Relaxed structures from a DFT study of SiH2 adsorbed on Si-terminated HfSi(210) (axes b < c < a)

They can include metastable forms and reference structures, such as a clean host or a free molecule. Learned potentials proposed many of the starting structures, and made any amorphous part.

A slab (H2Hf24Si25), relaxed in rev-vdW-DF2 with the first 20 atoms held:
51
Lattice="11.48 0 0 -4.7718 9.3161 0 0 0 22.5" pbc="T T F"
Si 0.788 1.233 6
Si 4.815 4.577 6
Si -1.598 5.891 6
Si 2.429 9.235 6
Hf 9.566 1.217 6.156
Hf 3.223 2.393 6.156
Hf 7.18 5.875 6.156
Hf 0.837 7.051 6.156
Hf 6.514 2.595 6.669
Hf 0.172 3.771 6.669
Hf 4.129 7.253 6.669
Hf -2.214 8.428 6.669
Si 4.923 0.411 6.825
Si 8.95 3.754 6.825
Si 2.537 5.069 6.825
Si 6.564 8.412 6.825
Si 2.329 3.303 8.543
Si 7.395 4.618 8.543
Si -0.057 7.961 8.543
Si 5.009 9.276 8.543
Hf 4.682 4.62 8.745
Hf 0.736 1.107 8.754
Hf -1.647 5.765 8.766
Hf 2.299 9.275 8.752
Hf 4.027 1.333 9.227
Hf 6.789 7.142 9.249
Hf 9.175 2.487 9.255
Hf 1.657 5.992 9.261
Si -2.312 8.416 9.345
Si 6.447 2.528 9.352
Si 0.073 3.76 9.354
Si 4.071 7.191 9.374
Hf 2.231 3.328 11.213
Hf 7.374 4.529 11.189
Hf -0.158 8.037 11.173
Hf 4.989 9.196 11.192
Si -0.16 2.074 11.346
Si 4.966 3.306 11.267
Si 2.577 8.019 11.317
Si -2.531 6.739 11.351
Hf 1.597 0.09 11.625
Hf 6.731 1.249 11.626
Hf -0.815 4.729 11.64
Hf 4.36 5.898 11.701
Si 4.003 1.189 12.044
Si 1.515 5.967 12.035
Si 9.031 2.539 12.075
Si 6.662 7.213 12.058
Si 2.703 4.551 13.517
H 4.102 5.366 13.662
H 2.243 4.845 14.915

A slab (H2Hf24Si25), relaxed in rev-vdW-DF2 with the first 20 atoms held:
51
Lattice="11.48 0 0 -4.7718 9.3161 0 0 0 22.5" pbc="T T F"
Si 0.788 1.233 6
Si 4.815 4.577 6
Si -1.598 5.891 6
Si 2.429 9.235 6
Hf 9.566 1.217 6.156
Hf 3.223 2.393 6.156
Hf 7.18 5.875 6.156
Hf 0.837 7.051 6.156
Hf 6.514 2.595 6.669
Hf 0.172 3.771 6.669
Hf 4.129 7.253 6.669
Hf -2.214 8.428 6.669
Si 4.923 0.411 6.825
Si 8.95 3.754 6.825
Si 2.537 5.069 6.825
Si 6.564 8.412 6.825
Si 2.329 3.303 8.543
Si 7.395 4.618 8.543
Si -0.057 7.961 8.543
Si 5.009 9.276 8.543
Hf 4.687 4.626 8.742
Hf 0.741 1.113 8.759
Hf -1.649 5.764 8.767
Hf 2.295 9.28 8.75
Hf 4.03 1.335 9.234
Hf 9.19 2.474 9.235
Hf 1.643 5.997 9.243
Hf 6.784 7.137 9.27
Si 6.453 2.534 9.352
Si 0.079 3.764 9.357
Si 4.057 7.191 9.373
Si -2.315 8.415 9.354
Hf 2.247 3.352 11.181
Hf 7.373 4.519 11.22
Hf -0.145 8.008 11.183
Hf 4.952 9.245 11.17
Si -0.145 2.097 11.34
Si 4.939 3.321 11.265
Si 2.56 7.984 11.341
Si -2.529 6.76 11.351
Hf 1.63 0.141 11.622
Hf 6.753 1.25 11.622
Hf -0.797 4.761 11.637
Hf 4.372 5.91 11.714
Si 4.022 1.218 12.061
Si 9.05 2.551 12.056
Si 1.604 5.854 12.062
Si 6.653 7.386 12.061
Si 6.498 5.469 13.534
H 4.902 5.534 13.697
H 6.818 6.007 14.899

A slab (H2Hf24Si25), relaxed in rev-vdW-DF2 with the first 20 atoms held:
51
Lattice="11.48 0 0 -4.7718 9.3161 0 0 0 22.5" pbc="T T F"
Si 0.788 1.233 6
Si 4.815 4.577 6
Si -1.598 5.891 6
Si 2.429 9.235 6
Hf 9.566 1.217 6.156
Hf 3.223 2.393 6.156
Hf 7.18 5.875 6.156
Hf 0.837 7.051 6.156
Hf 6.514 2.595 6.669
Hf 0.172 3.771 6.669
Hf 4.129 7.253 6.669
Hf -2.214 8.428 6.669
Si 4.923 0.411 6.825
Si 8.95 3.754 6.825
Si 2.537 5.069 6.825
Si 6.564 8.412 6.825
Si 2.329 3.303 8.543
Si 7.395 4.618 8.543
Si -0.057 7.961 8.543
Si 5.009 9.276 8.543
Hf -1.64 5.761 8.748
Hf 0.75 1.099 8.761
Hf 4.689 4.614 8.754
Hf 2.299 9.273 8.752
Hf 4.027 1.342 9.24
Hf 9.178 2.478 9.239
Hf 6.797 7.147 9.242
Hf 1.636 5.994 9.264
Si 6.453 2.525 9.354
Si 0.079 3.751 9.365
Si 4.064 7.183 9.357
Si -2.294 8.407 9.353
Hf 2.257 3.301 11.176
Hf 7.389 4.523 11.181
Hf 5.013 9.184 11.184
Si 4.968 3.32 11.345
Si -2.53 6.727 11.305
Hf -0.134 7.994 11.258
Si 2.607 7.989 11.323
Si -0.137 2.07 11.352
Hf 1.611 0.091 11.621
Hf 6.757 1.243 11.622
Hf 4.419 5.908 11.621
Hf -0.787 4.734 11.713
Si 1.73 5.798 12.042
Si 4.002 1.213 12.056
Si 9.05 2.528 12.056
Si 6.694 7.207 12.062
H -0.195 7.95 13.32
Si 0 6.39 13.627
H 0.813 6.595 14.877
